Relaxed structures from a DFT study of HfCp(NMe2)3 adsorbed on hydroxylated monoclinic ZrO2(-111), with 4.5 bridging OH per nm²

They can include metastable forms and reference structures, such as a clean host or a free molecule. Learned potentials proposed many of the starting structures, and made any amorphous part.

A slab (C11H35HfN3O78Zr36), relaxed in r2SCAN+rVV10 with the first 45 atoms held:
164
Lattice="11.9703 0 0 -4.9808 11.1149 0 0 0 34" pbc="T T F"
H 0.136 2.003 5.001
H 6.455 5.707 5.001
H 0.808 9.414 5
H 7.439 2.711 5.131
H 1.79 6.416 5.131
H -3.862 10.115 5.135
O -0.314 2.757 5.399
O 6.005 6.461 5.4
O 0.357 10.167 5.4
O 7.946 3.331 5.665
O 2.297 7.037 5.664
O -3.355 10.739 5.665
O 10.665 0.424 6.316
O 5.014 4.129 6.315
O -0.636 7.834 6.316
O 4.149 0.677 6.63
O 8.146 0.699 6.563
Zr 9.684 2.355 6.648
O -1.501 4.382 6.631
O 2.496 4.404 6.561
Zr 4.033 6.059 6.648
O -3.155 8.109 6.562
O 4.819 8.087 6.63
Zr -1.617 9.764 6.647
Zr 3.741 2.632 7.046
Zr -1.91 6.337 7.046
Zr 4.411 10.042 7.046
Zr 6.226 0.108 7.101
Zr 0.575 3.813 7.1
Zr 6.894 7.518 7.101
O 1.75 2.014 7.175
O 8.07 5.719 7.178
O 2.42 9.424 7.178
Zr 0.501 0.4 7.405
Zr 6.821 4.106 7.405
Zr 1.17 7.811 7.405
O 5.89 2.14 7.743
O 0.24 5.845 7.743
O 6.559 9.55 7.743
O -0.659 2.231 8.026
O 5.661 5.936 8.027
O 0.011 9.641 8.027
O 8.57 3.07 8.241
O 2.919 6.775 8.241
O -2.731 10.48 8.24
O 3.8 3.017 8.986
O -1.853 6.715 8.985
O 4.468 10.426 8.988
O 6.688 0.193 9.315
O 1.031 3.905 9.32
O 7.354 7.605 9.316
O 0.239 0.317 9.549
O 6.564 4.018 9.548
O 0.913 7.726 9.545
Zr 5.561 2.03 9.841
Zr -0.087 5.736 9.843
Zr 6.23 9.446 9.849
O 4.248 0.465 10.007
O -1.406 4.169 10.03
O 4.914 7.876 10.006
Zr -0.283 2.349 10.2
Zr 6.035 6.046 10.159
Zr 0.386 9.751 10.166
Zr 8.625 3.547 10.274
Zr 2.969 7.261 10.26
Zr -2.683 10.97 10.254
O 9.741 1.722 10.431
O 4.092 5.434 10.414
O -1.558 9.139 10.41
Zr 8.428 0.152 10.58
Zr 2.775 3.868 10.579
Zr -2.873 7.576 10.576
O 1.786 1.88 10.863
O 8.103 5.574 10.874
O 2.449 9.285 10.886
O 7.296 1.986 11.114
O 1.652 5.7 11.112
O -3.997 9.405 11.103
O 4.547 2.887 11.438
O -1.104 6.606 11.428
O 5.207 10.29 11.449
O -0.222 2.828 12.227
O 6.088 6.542 12.184
O 0.448 10.246 12.192
O 8.975 3.633 12.439
O 3.346 7.357 12.393
O -2.299 11.065 12.384
O 8.112 0.054 12.692
O 2.458 3.756 12.682
O -3.212 7.466 12.675
Zr 1.535 1.774 12.997
Zr 7.844 5.48 12.986
Zr 2.194 9.184 13.019
O 0.26 0.164 13.21
O 0.94 7.587 13.246
Zr 7.765 2.065 13.308
O 6.582 3.889 13.295
Zr 2.116 5.784 13.33
Zr -3.544 9.494 13.316
Zr 4.596 3.258 13.378
Zr -1.049 6.968 13.365
Zr 5.268 10.694 13.395
O 4.19 5.222 13.814
Zr 4.967 7.245 13.777
O -1.466 8.922 13.799
Zr -0.683 10.948 13.78
O 5.838 1.485 13.861
O 9.814 1.546 13.893
Zr -1.32 3.562 13.926
O 0.197 5.204 13.878
O 6.51 8.902 13.88
O -2.335 5.46 14.034
O 3.331 1.757 14.112
O 3.996 9.171 14.098
O 0.467 2.481 14.708
O 6.735 6.281 14.763
O 1.063 9.971 14.757
O 2.99 6.854 15.031
O -2.672 10.553 15.02
O 8.44 3.142 15.132
H 7.232 6.987 15.192
H 7.83 3.879 15.261
H 1.586 10.601 15.265
H 1.856 0.2 15.401
H 0.964 2.986 15.358
H 2.524 7.601 15.424
H 5.518 10.592 15.864
H -1.124 6.11 16.198
H 11.059 1.114 16.264
H 9.175 5.555 16.335
H 0.729 4.509 16.423
H 3.41 9.859 16.392
N -1.334 4.006 16.489
H 6.504 4.597 16.489
C 10.466 0.271 16.635
H 5.912 1.974 16.583
C -1.786 5.391 16.709
N 9.098 0.647 16.946
C 0.02 3.949 17.056
H 0.353 2.919 17.187
C 3.314 10.587 17.208
Hf 9.009 2.644 17.34
C 6.744 3.91 17.292
H 2.262 10.85 17.317
C 6.408 2.541 17.36
H 6.011 10.95 17.498
H -1.755 5.66 17.774
H 0.072 4.418 18.041
H 3.621 10.072 18.133
C 7.431 4.252 18.483
C 6.853 2.046 18.612
H 7.813 5.23 18.738
H 6.747 1.038 18.98
N 10.243 2.395 19.009
H 9.984 0.318 19.247
C 7.474 3.101 19.306
H -1.536 4.471 19.363
C 10.286 1.195 19.815
C -1.365 3.511 19.854
H 11.294 1.012 20.218
H -0.307 3.479 20.158
H 7.92 3.037 20.286
H 9.611 1.267 20.689
H 10.014 3.522 20.788

A slab (C11H35HfN3O78Zr36), relaxed in r2SCAN+rVV10 with the first 45 atoms held:
164
Lattice="11.9703 0 0 -4.9808 11.1149 0 0 0 34" pbc="T T F"
H 0.136 2.003 5.001
H 6.455 5.707 5.001
H 0.808 9.414 5
H 7.439 2.711 5.131
H 1.79 6.416 5.131
H -3.862 10.115 5.135
O -0.314 2.757 5.399
O 6.005 6.461 5.4
O 0.357 10.167 5.4
O 7.946 3.331 5.665
O 2.297 7.037 5.664
O -3.355 10.739 5.665
O 10.665 0.424 6.316
O 5.014 4.129 6.315
O -0.636 7.834 6.316
O 4.149 0.677 6.63
O 8.146 0.699 6.563
Zr 9.684 2.355 6.648
O -1.501 4.382 6.631
O 2.496 4.404 6.561
Zr 4.033 6.059 6.648
O -3.155 8.109 6.562
O 4.819 8.087 6.63
Zr -1.617 9.764 6.647
Zr 3.741 2.632 7.046
Zr -1.91 6.337 7.046
Zr 4.411 10.042 7.046
Zr 6.226 0.108 7.101
Zr 0.575 3.813 7.1
Zr 6.894 7.518 7.101
O 1.75 2.014 7.175
O 8.07 5.719 7.178
O 2.42 9.424 7.178
Zr 0.501 0.4 7.405
Zr 6.821 4.106 7.405
Zr 1.17 7.811 7.405
O 5.89 2.14 7.743
O 0.24 5.845 7.743
O 6.559 9.55 7.743
O -0.659 2.231 8.026
O 5.661 5.936 8.027
O 0.011 9.641 8.027
O 8.57 3.07 8.241
O 2.919 6.775 8.241
O -2.731 10.48 8.24
O 3.792 3.014 8.977
O -1.863 6.697 8.998
O 4.475 10.427 8.988
O 6.68 0.183 9.303
O 1.023 3.909 9.312
O 7.361 7.593 9.333
O 0.241 0.311 9.546
O 6.57 4.027 9.542
O 0.909 7.722 9.544
Zr 5.562 2.029 9.837
Zr -0.096 5.736 9.848
Zr 6.232 9.442 9.856
O 4.249 0.466 10.036
O 4.925 7.879 10.024
O -1.406 4.164 10.056
Zr -0.274 2.339 10.166
Zr 6.042 6.038 10.173
Zr 0.387 9.74 10.161
Zr 8.617 3.537 10.293
Zr 2.972 7.27 10.254
Zr -2.68 10.961 10.252
O 9.755 1.726 10.445
O 4.085 5.452 10.395
O -1.573 9.126 10.398
Zr 8.424 0.16 10.568
Zr 2.776 3.881 10.565
Zr -2.874 7.553 10.609
O 1.788 1.88 10.854
O 8.101 5.544 10.931
O 2.459 9.291 10.872
O 7.294 1.986 11.07
O 1.65 5.71 11.115
O -3.997 9.395 11.123
O 4.563 2.974 11.396
O -1.099 6.599 11.457
O 5.221 10.309 11.454
O -0.2 2.839 12.201
O 6.083 6.486 12.207
O 0.428 10.143 12.177
O 3.335 7.375 12.389
O -2.309 11.075 12.386
O 8.93 3.607 12.524
O 8.12 0.052 12.667
O 2.457 3.754 12.662
O -3.225 7.432 12.719
Zr 1.553 1.778 13.009
Zr 2.185 9.191 13.014
Zr 7.825 5.442 13.071
O 0.254 0.184 13.233
Zr 4.57 3.251 13.347
Zr 2.141 5.798 13.317
O 0.947 7.588 13.327
Zr -3.553 9.489 13.316
Zr 7.703 1.994 13.382
Zr -1.056 6.957 13.402
Zr 5.257 10.726 13.396
O 5.669 1.416 13.485
O 6.592 3.839 13.527
Zr -0.688 10.954 13.745
Zr -1.214 3.557 13.821
O 4.174 5.237 13.783
Zr 4.97 7.269 13.783
O -1.478 8.915 13.778
O 9.801 1.613 13.947
O 0.211 5.199 13.854
O 6.497 8.93 13.874
O -2.325 5.413 14.127
O 4 9.201 14.098
O 3.301 1.784 14.16
O 0.518 2.547 14.691
O 1.102 10.082 14.745
O 6.704 6.338 14.789
O 3.065 6.898 15.025
O -2.682 10.536 15.026
H 1.665 10.786 15.119
H 7.203 7.045 15.212
H 1.83 0.182 15.387
O 7.534 1.568 15.39
H 2.636 7.689 15.37
H 0.975 2.967 15.457
H -0.188 7.836 15.689
H 6.665 1.755 15.755
H 8.351 3.869 15.931
H -1.442 6.562 15.954
H 3.518 3.639 16.154
H 9.471 1.649 16.293
H 11.23 1.608 16.449
C -0.694 7.202 16.436
N -1.582 3.552 16.507
H 2.729 5.185 16.485
C 9.053 4.144 16.722
H 9.105 5.236 16.739
H 2.613 1.617 16.819
C 10.323 2.096 16.804
C 2.905 4.186 16.885
N 1.661 3.466 17.133
H -1.239 7.904 17.087
H 1.692 7.957 17.073
N 0.274 6.403 17.16
C 1.974 2.11 17.563
H 1.071 1.509 17.683
H 8.608 3.8 17.662
Hf -0.055 4.47 17.687
H 3.511 4.272 17.801
C 1.245 7.269 17.8
H 10.203 1.905 17.877
H 2.056 6.696 18.253
H 2.52 2.103 18.519
H 0.782 7.896 18.578
H 9.539 3.28 19.503
C -1.48 3.755 19.68
H -0.075 2.031 19.752
C -0.239 3.096 19.816
C -1.261 5.143 19.824
H -2.011 5.918 19.761
C 0.753 4.079 20.047
C 0.119 5.34 20.064
H 1.808 3.896 20.186
H 0.604 6.291 20.214

A slab (C11H35HfN3O78Zr36), relaxed in r2SCAN+rVV10 with the first 45 atoms held:
164
Lattice="11.9703 0 0 -4.9808 11.1149 0 0 0 34" pbc="T T F"
H 0.136 2.003 5.001
H 6.455 5.707 5.001
H 0.808 9.414 5
H 7.439 2.711 5.131
H 1.79 6.416 5.131
H -3.862 10.115 5.135
O -0.314 2.757 5.399
O 6.005 6.461 5.4
O 0.357 10.167 5.4
O 7.946 3.331 5.665
O 2.297 7.037 5.664
O -3.355 10.739 5.665
O 10.665 0.424 6.316
O 5.014 4.129 6.315
O -0.636 7.834 6.316
O 4.149 0.677 6.63
O 8.146 0.699 6.563
Zr 9.684 2.355 6.648
O -1.501 4.382 6.631
O 2.496 4.404 6.561
Zr 4.033 6.059 6.648
O -3.155 8.109 6.562
O 4.819 8.087 6.63
Zr -1.617 9.764 6.647
Zr 3.741 2.632 7.046
Zr -1.91 6.337 7.046
Zr 4.411 10.042 7.046
Zr 6.226 0.108 7.101
Zr 0.575 3.813 7.1
Zr 6.894 7.518 7.101
O 1.75 2.014 7.175
O 8.07 5.719 7.178
O 2.42 9.424 7.178
Zr 0.501 0.4 7.405
Zr 6.821 4.106 7.405
Zr 1.17 7.811 7.405
O 5.89 2.14 7.743
O 0.24 5.845 7.743
O 6.559 9.55 7.743
O -0.659 2.231 8.026
O 5.661 5.936 8.027
O 0.011 9.641 8.027
O 8.57 3.07 8.241
O 2.919 6.775 8.241
O -2.731 10.48 8.24
O 3.796 3.001 8.988
O -1.85 6.718 8.989
O 4.467 10.428 8.984
O 6.683 0.196 9.329
O 1.038 3.901 9.313
O 7.353 7.603 9.313
O 0.242 0.315 9.545
O 6.562 4.021 9.542
O 0.912 7.727 9.555
Zr 5.565 2.03 9.842
Zr -0.084 5.738 9.847
Zr 6.228 9.441 9.839
O 4.252 0.461 10.038
O -1.401 4.173 10.003
O 4.915 7.872 10.011
Zr -0.28 2.339 10.167
Zr 6.036 6.043 10.163
Zr 0.381 9.76 10.221
Zr 8.626 3.565 10.252
Zr 2.968 7.254 10.254
Zr -2.678 10.967 10.271
O 9.746 1.73 10.421
O 4.089 5.426 10.403
O -1.562 9.136 10.431
Zr 8.43 0.161 10.581
Zr 2.774 3.861 10.582
Zr -2.873 7.564 10.576
O 1.78 1.872 10.877
O 8.099 5.583 10.877
O 2.456 9.283 10.882
O 7.312 2.004 11.102
O 1.647 5.691 11.118
O -4 9.4 11.095
O 4.545 2.893 11.43
O -1.1 6.595 11.45
O 5.2 10.287 11.429
O -0.217 2.856 12.186
O 6.098 6.528 12.189
O 0.44 10.188 12.266
O 8.998 3.68 12.386
O 3.325 7.326 12.379
O -2.301 11.078 12.427
O 8.097 0.047 12.693
O 2.444 3.743 12.682
O -3.194 7.46 12.683
Zr 1.521 1.771 13.013
Zr 7.846 5.484 13.019
Zr 2.196 9.165 12.992
O 0.237 0.183 13.173
Zr 7.781 2.099 13.288
O 6.59 3.88 13.267
Zr 2.129 5.775 13.325
O 0.947 7.581 13.319
Zr -3.564 9.489 13.286
Zr 4.601 3.241 13.369
Zr -1.06 6.968 13.393
Zr 5.257 10.673 13.369
O 9.845 1.536 13.748
O 5.855 1.45 13.794
Zr -1.34 3.547 13.776
O 4.186 5.196 13.785
Zr 4.974 7.236 13.778
O 0.193 5.19 13.856
O -1.478 8.933 13.878
O 6.509 8.908 13.862
O 4.008 9.125 14.033
Zr -0.744 10.965 13.971
O 3.302 1.78 14.135
O -2.328 5.471 14.116
O 0.381 2.536 14.764
O 6.719 6.273 14.76
H 1.6 10.975 14.767
O 1.241 10.075 14.864
O 8.644 3.125 15.025
O 3.078 6.856 15.039
O -2.85 10.534 15.001
H 0.898 3.144 15.303
H 7.231 6.897 15.286
H 1.622 0.146 15.378
H 8.189 3.876 15.424
H 0.474 7.523 15.412
H 2.732 7.665 15.438
H 8.377 0.273 15.586
H 4.97 2.44 16.055
H 4.809 10.414 16.052
H -1.799 8.759 16.211
H 6.426 1.471 16.251
N 4.585 0.374 16.424
C 0.159 7.719 16.425
C 3.899 10.918 16.434
C 5.396 1.586 16.607
H 2.799 1.452 16.791
C -1.017 8.379 16.85
H 9.235 0.627 17.075
N 3.043 10 17.133
C 3.368 0.609 17.211
Hf 0.968 9.937 17.246
H -2.252 10.847 17.216
H 1.929 6.974 17.546
C 0.965 7.462 17.559
H 5.432 1.874 17.662
H 4.59 8.698 17.754
H 3.623 0.865 18.248
C -0.931 8.538 18.247
C 3.805 9.343 18.18
H 7.675 0.948 18.499
C 0.294 7.981 18.688
H 3.165 8.721 18.808
H 4.303 10.069 18.84
H -1.677 9.013 18.865
N 1.048 10.873 19.105
C 7.042 0.769 19.366
H 6.587 1.731 19.65
H 0.656 7.966 19.705
H 7.69 0.472 20.206
H -0.537 10.013 20.216
C 0.247 10.759 20.307
H 4.745 0.6 20.562
H 0.872 10.488 21.174

A slab (C11H35HfN3O78Zr36), relaxed in r2SCAN+rVV10 with the first 45 atoms held:
164
Lattice="11.9703 0 0 -4.9808 11.1149 0 0 0 34" pbc="T T F"
H 0.136 2.003 5.001
H 6.455 5.707 5.001
H 0.808 9.414 5
H 7.439 2.711 5.131
H 1.79 6.416 5.131
H -3.862 10.115 5.135
O -0.314 2.757 5.399
O 6.005 6.461 5.4
O 0.357 10.167 5.4
O 7.946 3.331 5.665
O 2.297 7.037 5.664
O -3.355 10.739 5.665
O 10.665 0.424 6.316
O 5.014 4.129 6.315
O -0.636 7.834 6.316
O 4.149 0.677 6.63
O 8.146 0.699 6.563
Zr 9.684 2.355 6.648
O -1.501 4.382 6.631
O 2.496 4.404 6.561
Zr 4.033 6.059 6.648
O -3.155 8.109 6.562
O 4.819 8.087 6.63
Zr -1.617 9.764 6.647
Zr 3.741 2.632 7.046
Zr -1.91 6.337 7.046
Zr 4.411 10.042 7.046
Zr 6.226 0.108 7.101
Zr 0.575 3.813 7.1
Zr 6.894 7.518 7.101
O 1.75 2.014 7.175
O 8.07 5.719 7.178
O 2.42 9.424 7.178
Zr 0.501 0.4 7.405
Zr 6.821 4.106 7.405
Zr 1.17 7.811 7.405
O 5.89 2.14 7.743
O 0.24 5.845 7.743
O 6.559 9.55 7.743
O -0.659 2.231 8.026
O 5.661 5.936 8.027
O 0.011 9.641 8.027
O 8.57 3.07 8.241
O 2.919 6.775 8.241
O -2.731 10.48 8.24
O 3.795 3.019 8.983
O -1.853 6.719 8.989
O 4.472 10.435 8.991
O 6.684 0.191 9.313
O 1.033 3.9 9.309
O 7.356 7.608 9.321
O 0.241 0.313 9.54
O 6.562 4.021 9.546
O 0.914 7.727 9.548
Zr 5.559 2.03 9.845
Zr -0.09 5.736 9.845
Zr 6.227 9.442 9.855
O 4.246 0.46 10.015
O -1.409 4.171 10.015
O 4.912 7.882 10.004
Zr -0.275 2.334 10.133
Zr 6.041 6.046 10.173
Zr 0.39 9.749 10.169
Zr 8.614 3.556 10.273
Zr 2.97 7.265 10.263
Zr -2.68 10.96 10.26
O 9.752 1.735 10.441
O 4.097 5.435 10.424
O -1.561 9.134 10.417
Zr 8.427 0.164 10.585
Zr 2.777 3.866 10.582
Zr -2.878 7.568 10.591
O 1.779 1.869 10.874
O 8.102 5.575 10.889
O 2.456 9.295 10.888
O 7.3 1.987 11.093
O 1.656 5.698 11.108
O -4.003 9.407 11.122
O 4.517 2.871 11.431
O -1.108 6.589 11.443
O 5.222 10.322 11.458
O -0.18 2.883 12.145
O 6.113 6.595 12.177
O 0.446 10.227 12.192
O 8.972 3.645 12.445
O 3.344 7.376 12.395
O -2.328 11.065 12.399
O 8.121 0.075 12.702
O 2.448 3.747 12.691
O -3.204 7.455 12.695
Zr 1.562 1.78 13.021
Zr 7.838 5.499 13.041
Zr 2.194 9.188 13.029
O 6.553 3.885 13.165
O 0.257 0.209 13.321
Zr 7.729 2.079 13.341
Zr 2.141 5.798 13.33
O 0.945 7.587 13.281
Zr -3.548 9.492 13.343
Zr 4.582 3.262 13.377
Zr -1.052 6.964 13.383
Zr 5.252 10.715 13.404
Zr -1.245 3.58 13.674
O 5.803 1.465 13.791
O 0.205 5.192 13.801
O 4.192 5.236 13.754
Zr 4.996 7.269 13.778
O -1.466 8.919 13.78
O 6.487 8.933 13.822
Zr -0.679 10.943 13.784
O 9.797 1.626 13.928
O 3.32 1.743 14.115
O -2.309 5.427 14.103
O 3.994 9.194 14.107
O 0.383 2.582 14.738
O 6.705 6.262 14.714
O 1.056 9.974 14.759
O 3.036 6.85 15.032
O -2.622 10.534 15.041
H 0.018 1.83 15.221
O 7.944 3.036 15.27
H 7.234 3.707 15.316
H 1.574 10.574 15.307
H 6.585 5.574 15.418
H 1.954 0.182 15.468
H 2.584 7.59 15.454
H 8.466 0.123 15.655
H 4.474 3.952 15.959
H 10.802 0.42 16.125
H 5.568 2.535 16.113
H -0.878 4.422 16.415
H 9.026 6.151 16.52
C 5.227 3.453 16.603
C 8.305 0.421 16.711
H 7.27 0.766 16.823
N 6.343 4.351 16.891
H 4.939 5.936 16.854
C 10.563 0.891 17.108
N 9.242 1.438 17.12
C -1.562 4.563 17.243
H -0.648 1.652 17.295
C 9.356 5.503 17.319
H 3.417 10.612 17.305
H 4.672 3.143 17.502
Hf 8.251 3.248 17.477
C 5.79 5.581 17.456
H 6.536 6.377 17.468
H 10.699 0.085 17.849
C -1.495 3.881 18.486
H 5.403 5.468 18.481
C 8.784 5.404 18.613
H -0.794 3.108 18.755
N 7.237 2.323 19.034
H 7.954 5.978 18.991
H 8.577 0.721 19.308
H 5.768 3.811 19.28
C 9.48 4.409 19.333
C 7.771 1.231 19.829
C 6.216 2.983 19.82
H 6.986 0.498 20.07
H 5.41 2.285 20.096
H 9.266 4.086 20.34
H 8.168 1.592 20.793
H 6.622 3.38 20.767

A slab (C11H35HfN3O78Zr36), relaxed in r2SCAN+rVV10 with the first 45 atoms held:
164
Lattice="11.9703 0 0 -4.9808 11.1149 0 0 0 34" pbc="T T F"
H 0.136 2.003 5.001
H 6.455 5.707 5.001
H 0.808 9.414 5
H 7.439 2.711 5.131
H 1.79 6.416 5.131
H -3.862 10.115 5.135
O -0.314 2.757 5.399
O 6.005 6.461 5.4
O 0.357 10.167 5.4
O 7.946 3.331 5.665
O 2.297 7.037 5.664
O -3.355 10.739 5.665
O 10.665 0.424 6.316
O 5.014 4.129 6.315
O -0.636 7.834 6.316
O 4.149 0.677 6.63
O 8.146 0.699 6.563
Zr 9.684 2.355 6.648
O -1.501 4.382 6.631
O 2.496 4.404 6.561
Zr 4.033 6.059 6.648
O -3.155 8.109 6.562
O 4.819 8.087 6.63
Zr -1.617 9.764 6.647
Zr 3.741 2.632 7.046
Zr -1.91 6.337 7.046
Zr 4.411 10.042 7.046
Zr 6.226 0.108 7.101
Zr 0.575 3.813 7.1
Zr 6.894 7.518 7.101
O 1.75 2.014 7.175
O 8.07 5.719 7.178
O 2.42 9.424 7.178
Zr 0.501 0.4 7.405
Zr 6.821 4.106 7.405
Zr 1.17 7.811 7.405
O 5.89 2.14 7.743
O 0.24 5.845 7.743
O 6.559 9.55 7.743
O -0.659 2.231 8.026
O 5.661 5.936 8.027
O 0.011 9.641 8.027
O 8.57 3.07 8.241
O 2.919 6.775 8.241
O -2.731 10.48 8.24
O 3.798 3.014 8.986
O -1.854 6.721 8.986
O 4.467 10.422 8.989
O 6.686 0.196 9.319
O 1.033 3.898 9.314
O 7.355 7.607 9.318
O 0.243 0.315 9.546
O 6.561 4.019 9.545
O 0.91 7.727 9.546
Zr 5.564 2.03 9.844
Zr -0.09 5.735 9.841
Zr 6.233 9.441 9.844
O 4.247 0.464 10.013
O -1.405 4.166 10.009
O 4.916 7.875 10.008
Zr -0.284 2.339 10.17
Zr 6.035 6.045 10.167
Zr 0.389 9.75 10.176
Zr 8.62 3.555 10.262
Zr 2.967 7.269 10.265
Zr -2.679 10.968 10.264
O 9.742 1.724 10.421
O 4.093 5.434 10.425
O -1.557 9.136 10.427
Zr 8.423 0.155 10.588
Zr 2.774 3.865 10.578
Zr -2.877 7.57 10.585
O 1.776 1.877 10.884
O 8.094 5.578 10.884
O 2.443 9.288 10.891
O 7.303 1.994 11.114
O 1.653 5.698 11.1
O -3.997 9.409 11.115
O 4.538 2.886 11.433
O -1.124 6.574 11.434
O 5.216 10.29 11.443
O -0.226 2.832 12.199
O 6.099 6.552 12.193
O 0.45 10.259 12.204
O 8.998 3.657 12.396
O 3.353 7.374 12.397
O -2.304 11.082 12.402
O 8.107 0.051 12.689
O 2.448 3.757 12.684
O -3.213 7.458 12.687
Zr 1.53 1.784 13.026
Zr 7.851 5.487 13.023
Zr 2.193 9.197 13.052
O 0.931 7.574 13.192
O 0.275 0.182 13.277
Zr 7.767 2.085 13.329
O 6.592 3.891 13.259
Zr 2.109 5.789 13.31
Zr -3.527 9.499 13.327
Zr 4.6 3.267 13.37
Zr -1.052 6.972 13.37
Zr 5.273 10.674 13.379
O 5.83 1.513 13.83
O 9.841 1.516 13.815
Zr -1.349 3.544 13.79
O 4.194 5.231 13.797
Zr 4.974 7.245 13.771
O -1.476 8.926 13.775
Zr -0.665 10.962 13.791
O 0.197 5.195 13.872
O 6.517 8.905 13.879
O 3.322 1.776 14.129
O -2.323 5.472 14.115
O 4.002 9.175 14.133
O 1.042 9.957 14.717
O 0.397 2.574 14.773
O 6.711 6.271 14.77
O 8.662 3.163 15.031
O 2.948 6.828 15.02
O -2.622 10.546 15.048
H 0.911 3.229 15.258
H 7.215 6.925 15.268
H 1.911 0.192 15.437
H 8.215 3.929 15.41
H 2.447 7.494 15.51
H 1.376 10.084 15.636
H -0.203 7.43 15.799
H 7.319 1 15.873
H 8.667 0.014 16.459
H 4.7 9.114 16.524
H 5.118 0.675 16.599
H 1.111 5.54 16.559
C 7.75 0.518 16.76
C -0.228 7.772 16.849
H -0.394 8.851 16.813
H 4.035 6.639 17.238
H -1.099 7.303 17.329
N 1.808 10.702 17.337
H 8.008 1.33 17.453
N 1.009 7.418 17.518
C 4.504 8.786 17.536
C 5.529 0.298 17.551
C 1.143 5.975 17.568
C 4.152 7.472 17.916
H 2.08 5.678 18.037
H -0.201 10.772 18.017
H 0.318 5.529 18.143
H 5.672 1.177 18.195
Hf 2.102 8.917 18.377
C 4.505 9.595 18.7
H 4.726 10.652 18.738
C 3.918 7.468 19.311
C 4.142 8.781 19.798
H 3.612 6.619 19.905
H -0.309 7.584 19.947
N 0.935 9.265 20.006
H 2.001 11.043 20.374
C -0.101 8.441 20.588
H -1.035 9.008 20.715
H 4.043 9.102 20.824
C 1.229 10.416 20.834
H 0.338 11.048 20.972
H 0.184 8.065 21.582
H 1.584 10.128 21.836

A slab (C11H35HfN3O78Zr36), relaxed in r2SCAN+rVV10 with the first 45 atoms held:
164
Lattice="11.9703 0 0 -4.9808 11.1149 0 0 0 34" pbc="T T F"
H 0.136 2.003 5.001
H 6.455 5.707 5.001
H 0.808 9.414 5
H 7.439 2.711 5.131
H 1.79 6.416 5.131
H -3.862 10.115 5.135
O -0.314 2.757 5.399
O 6.005 6.461 5.4
O 0.357 10.167 5.4
O 7.946 3.331 5.665
O 2.297 7.037 5.664
O -3.355 10.739 5.665
O 10.665 0.424 6.316
O 5.014 4.129 6.315
O -0.636 7.834 6.316
O 4.149 0.677 6.63
O 8.146 0.699 6.563
Zr 9.684 2.355 6.648
O -1.501 4.382 6.631
O 2.496 4.404 6.561
Zr 4.033 6.059 6.648
O -3.155 8.109 6.562
O 4.819 8.087 6.63
Zr -1.617 9.764 6.647
Zr 3.741 2.632 7.046
Zr -1.91 6.337 7.046
Zr 4.411 10.042 7.046
Zr 6.226 0.108 7.101
Zr 0.575 3.813 7.1
Zr 6.894 7.518 7.101
O 1.75 2.014 7.175
O 8.07 5.719 7.178
O 2.42 9.424 7.178
Zr 0.501 0.4 7.405
Zr 6.821 4.106 7.405
Zr 1.17 7.811 7.405
O 5.89 2.14 7.743
O 0.24 5.845 7.743
O 6.559 9.55 7.743
O -0.659 2.231 8.026
O 5.661 5.936 8.027
O 0.011 9.641 8.027
O 8.57 3.07 8.241
O 2.919 6.775 8.241
O -2.731 10.48 8.24
O 3.799 3.009 8.988
O -1.859 6.711 8.991
O 4.476 10.419 8.985
O 6.682 0.198 9.313
O 1.031 3.908 9.313
O 7.354 7.598 9.323
O 0.234 0.307 9.547
O 6.573 4.023 9.544
O 0.905 7.719 9.543
Zr 5.546 2.034 9.834
Zr -0.09 5.74 9.848
Zr 6.235 9.436 9.857
O 4.247 0.468 10.032
O -1.407 4.171 10.013
O 4.918 7.874 10.025
Zr -0.265 2.331 10.159
Zr 6.036 6.04 10.177
Zr 0.379 9.743 10.167
Zr 8.637 3.571 10.271
Zr 2.968 7.256 10.258
Zr -2.69 10.973 10.276
O 9.738 1.731 10.448
O 4.086 5.435 10.408
O -1.567 9.132 10.412
Zr 8.433 0.141 10.552
Zr 2.769 3.861 10.59
Zr -2.879 7.565 10.593
O 1.791 1.879 10.856
O 8.095 5.57 10.913
O 2.444 9.278 10.872
O 7.296 2 11.103
O 1.652 5.703 11.115
O -4.005 9.395 11.116
O 4.59 2.944 11.438
O -1.118 6.591 11.447
O 5.198 10.296 11.451
O -0.219 2.843 12.149
O 6.084 6.499 12.21
O 0.427 10.194 12.189
O 3.341 7.366 12.403
O -2.33 11.051 12.403
O 8.932 3.661 12.478
O 8.095 0.041 12.644
O 2.462 3.759 12.677
O -3.226 7.451 12.7
Zr 2.171 9.182 13.02
Zr 1.486 1.809 13.082
Zr 7.843 5.487 13.071
O 0.211 0.154 13.226
Zr 7.72 2.044 13.195
Zr 2.137 5.794 13.332
O 0.933 7.587 13.282
Zr -3.576 9.493 13.334
Zr 4.585 3.245 13.391
Zr -1.073 6.969 13.389
Zr 5.219 10.718 13.398
O 6.63 3.849 13.577
O 5.789 1.433 13.698
Zr -1.152 3.544 13.845
O 0.197 5.227 13.82
O 4.182 5.212 13.84
Zr 4.971 7.285 13.79
O -1.49 8.916 13.816
O 6.449 8.906 13.814
Zr -0.708 10.945 13.768
O 9.634 1.604 13.984
O 3.336 1.77 14.137
O 3.961 9.218 14.127
O -2.347 5.467 14.165
O 0.425 2.514 14.614
O 6.655 6.314 14.799
O 1.045 9.982 14.759
O 3.024 6.88 15.041
O -2.679 10.575 15.025
H 6.348 5.515 15.244
H 1.57 10.585 15.298
H 1.872 0.24 15.395
H 2.577 7.648 15.416
H 7.253 1.66 15.612
H 8.113 3.23 15.785
H 11.334 0.735 16.016
O -1.599 3.756 16.045
H -2.061 4.605 16.013
H 0.742 2.761 16.21
C 7.718 2.371 16.331
H 2.16 4.552 16.385
H 0.483 5.087 16.585
H 5.619 10.383 16.709
H -4.598 10.632 16.794
C 11.383 0.031 16.862
H 6.851 2.73 16.923
C 1.277 4.493 17.034
H 2.796 10.956 16.979
N 8.725 1.728 17.11
N 0.834 3.099 17.196
H 2.861 2.475 17.314
C 8.15 0.559 17.734
H 1.657 1.265 17.821
C 1.906 2.323 17.832
Hf 10.509 2.603 17.8
H 1.555 4.918 18
N 11.228 0.722 18.132
H 8.888 0.037 18.343
H 7.287 0.805 18.38
H 9.421 5.487 18.54
H 2.025 2.635 18.873
C 9.757 4.62 19.09
H 5.919 10.071 19.242
H -4.369 10.6 19.178
C 6.563 10.965 19.233
H 7.898 3.408 19.295
H -0.05 5.033 19.394
C 8.951 3.53 19.496
C -0.894 4.38 19.544
H 11.42 0.362 20.188
C 9.777 2.609 20.181
C -0.878 3.136 20.209
H 9.457 1.662 20.59
H -0.014 2.665 20.652
